Relaxed point defects in CdAlAsSe (R3m)

Each is one defect in a periodic cell, named by the atoms that it adds and removes. Nearby atoms may have rearranged, and its site needn't be the most stable one. Unless it was free, the lattice is the bulk crystal's, which may come from another functional.

K in place of one Cd atom (Al12As12Cd11KSe12, charge +1), relaxed in r2SCAN+rVV10:
48
Lattice="-8.2086 2.3696 -6.8859 -2.0521 -8.2936 -6.8859 -10.2607 1.1848 6.8859" pbc="T T T"
K -9.971 -5.77 -13.083
As -10.496 -6.06 -10.245
Al -10.369 -3.456 -10.241
Se -14.343 -3.568 -8.101
Se -6.06 -3.501 -8.083
Se -10.174 -3.371 -7.889
Cd -16.441 -4.682 -6.95
Cd -8.091 -4.673 -6.926
Cd -12.278 -4.556 -6.861
Cd -10.159 -0.928 -6.944
As -8.236 -4.756 -4.364
As -4.148 -4.784 -4.371
As -10.332 -1.288 -4.376
As -14.444 -1.23 -4.367
As -6.219 -1.2 -4.371
As -12.439 2.36 -4.374
As -16.553 -4.771 -4.335
As -12.393 -4.794 -4.328
As -18.566 -1.291 -4.339
Al -10.283 -5.938 -3.655
Al -12.399 -2.424 -3.659
Al -10.565 1.01 -3.704
Al -14.457 1.137 -3.659
Al -14.462 -5.943 -3.603
Al -6.198 -5.933 -3.619
Al -16.479 -2.405 -3.594
Al -8.239 -2.403 -3.62
Al -4.159 -2.4 -3.645
Al -6.124 1.041 -3.354
Se -9.754 1.478 -1.421
Se -10.198 -5.89 -1.307
Se -14.153 -5.999 -1.244
Se -12.247 -2.353 -1.243
Se -4.129 -2.383 -1.237
Se -8.211 -2.344 -1.216
Se -14.322 1.237 -1.243
Se -18.428 1.399 -1.249
Se -5.951 1.166 -1.002
Cd -14.312 -3.654 -0.116
Cd -10.226 -3.606 -0.067
Cd -6.173 -3.563 -0.069
Cd -3.829 -0.041 -0.055
Cd -16.477 0.092 -0.117
Cd -12.563 -0.141 0.03
Cd -8.032 -0.06 0.023
As -12.359 -0.028 2.558
As -8.297 -0.043 2.556
Al -10.325 -1.265 3.279

K in place of one Cd atom (Al12As12Cd11KSe12, atomic moments summing to 0.6 μB), relaxed in r2SCAN+rVV10:
48
Lattice="-8.2086 2.3696 -6.8859 -2.0521 -8.2936 -6.8859 -10.2607 1.1848 6.8859" pbc="T T T"
K -10.038 -5.806 -13.239
As -10.284 -5.937 -10.359
Al -10.272 -3.432 -10.327
Se -4.023 -7.187 -8.118
Se -14.32 -3.561 -8.077
Se -6.106 -3.525 -8.091
Se -8.235 0.104 -8.12
Se -10.236 -3.459 -7.93
Cd -16.409 -4.726 -6.968
Cd -12.304 -4.725 -6.872
Cd -8.132 -4.695 -6.925
Cd -10.229 -1.033 -6.89
As -16.449 -4.744 -4.356
As -8.188 -4.726 -4.356
As -18.491 -1.209 -4.359
As -4.112 -4.761 -4.349
As -12.327 -4.746 -4.307
As -14.386 -1.197 -4.333
As -10.273 -1.173 -4.295
As -6.181 -1.179 -4.348
As -12.312 2.355 -4.294
Al -14.393 -5.931 -3.601
Al -10.233 -5.907 -3.642
Al -6.157 -5.926 -3.595
Al -16.433 -2.377 -3.609
Al -12.333 -2.379 -3.608
Al -8.213 -2.368 -3.596
Al -4.124 -2.38 -3.616
Al -14.385 1.173 -3.607
Al -10.377 1.12 -3.398
Al -6.056 1.115 -3.438
Se -10.143 -5.859 -1.295
Se -12.331 -2.391 -1.197
Se -4.147 -2.394 -1.203
Se -8.194 -2.327 -1.192
Se -14.392 1.182 -1.196
Se -10.342 1.137 -1.005
Se -6.056 1.158 -1.043
Cd -14.375 -3.667 -0.084
Cd -10.248 -3.557 -0.086
Cd -16.517 0.048 -0.084
Cd -6.191 -3.572 -0.03
Cd -12.449 -0.079 0.023
Cd -3.953 -0.051 -0.001
Cd -8.188 0.002 0.012
As -12.345 -0.019 2.58
As -8.222 -0.007 2.577
Al -10.281 -1.206 3.283

K in place of one Cd atom (Al23As23Cd22KSe23, charge -1), relaxed in r2SCAN+rVV10:
92
Lattice="0 2.3696 13.7717 12.3129 -2.3696 6.8859 10.2607 10.6633 0" pbc="T T T"
K 0.32 0.151 0.259
As 4.067 -0.024 2.616
As 6.141 3.54 2.598
As 8.206 7.114 2.6
As 12.304 7.116 2.616
As 10.228 10.64 3.164
Al 4.087 2.349 3.319
Al 8.191 2.362 3.328
Al 6.158 5.917 3.29
Al 10.25 5.92 3.322
Al 12.292 9.455 3.466
Se 10.261 -1.177 5.694
Se 4.091 2.342 5.728
Se 8.196 2.376 5.744
Se 6.196 5.93 5.696
Se 10.267 5.931 5.73
Se 14.376 5.92 5.746
Se 16.45 9.469 5.747
Se 12.29 2.386 5.779
Se 8.105 9.406 5.868
Se 12.434 9.415 5.872
Cd 4.155 4.738 6.809
Cd 10.233 1.136 6.905
Cd 2.03 1.164 6.907
Cd 6.15 1.175 6.902
Cd 14.376 1.236 6.916
Cd 8.225 4.747 6.903
Cd 12.312 4.76 6.917
Cd 16.453 4.79 6.914
Cd 10.272 8.308 6.883
Cd 18.544 8.337 6.924
Cd 14.486 8.243 7.001
As 4.145 4.768 9.383
As 2.052 1.182 9.499
As 6.153 1.179 9.495
As 10.26 1.162 9.51
As 14.329 1.15 9.515
As 8.216 4.733 9.49
As 12.314 4.732 9.504
As 16.406 4.734 9.504
As 10.261 8.267 9.473
As 18.468 8.277 9.522
As 14.371 8.278 9.574
Al 2.109 3.579 10.144
Al 8.198 -0.014 10.226
Al 10.26 3.538 10.209
Al 14.355 3.53 10.21
Al 6.147 3.558 10.185
Al 8.218 7.098 10.231
Al 12.296 7.096 10.236
Al 10.256 10.631 10.203
Al 14.355 10.668 10.23
Al 16.419 7.094 10.255
Al 20.489 7.082 10.338
Al 12.284 -0.017 10.364
Se 2.419 3.762 12.456
Se 8.219 -0.016 12.637
Se 6.235 3.546 12.599
Se 10.288 3.589 12.621
Se 14.386 3.571 12.619
Se 8.2 7.126 12.643
Se 12.318 7.102 12.65
Se 10.263 10.639 12.561
Se 14.363 10.652 12.645
Se 16.415 7.099 12.663
Se 12.314 0.122 12.771
Cd 4.184 2.365 13.79
Cd 8.263 2.36 13.778
Cd 6.149 5.904 13.775
Cd 10.242 5.947 13.807
Cd 14.359 5.922 13.819
Cd 20.542 9.449 13.796
Cd 8.253 9.523 13.772
Cd 12.262 9.493 13.783
Cd 16.425 9.482 13.801
Cd 12.33 2.496 13.878
Cd 18.389 5.854 13.891
As 8.181 2.372 16.361
As 12.312 2.382 16.441
As 10.253 5.916 16.397
As 14.361 5.916 16.409
As 16.41 9.475 16.393
As 20.518 9.477 16.388
As 18.465 5.919 16.458
Al 6.135 1.182 17.104
Al 10.225 1.191 17.104
Al 12.305 4.739 17.139
Al 16.413 4.724 17.123
Al 14.351 8.292 17.104
Al 18.471 8.305 17.118
Se 16.44 4.797 19.535
Se 18.487 8.334 19.528
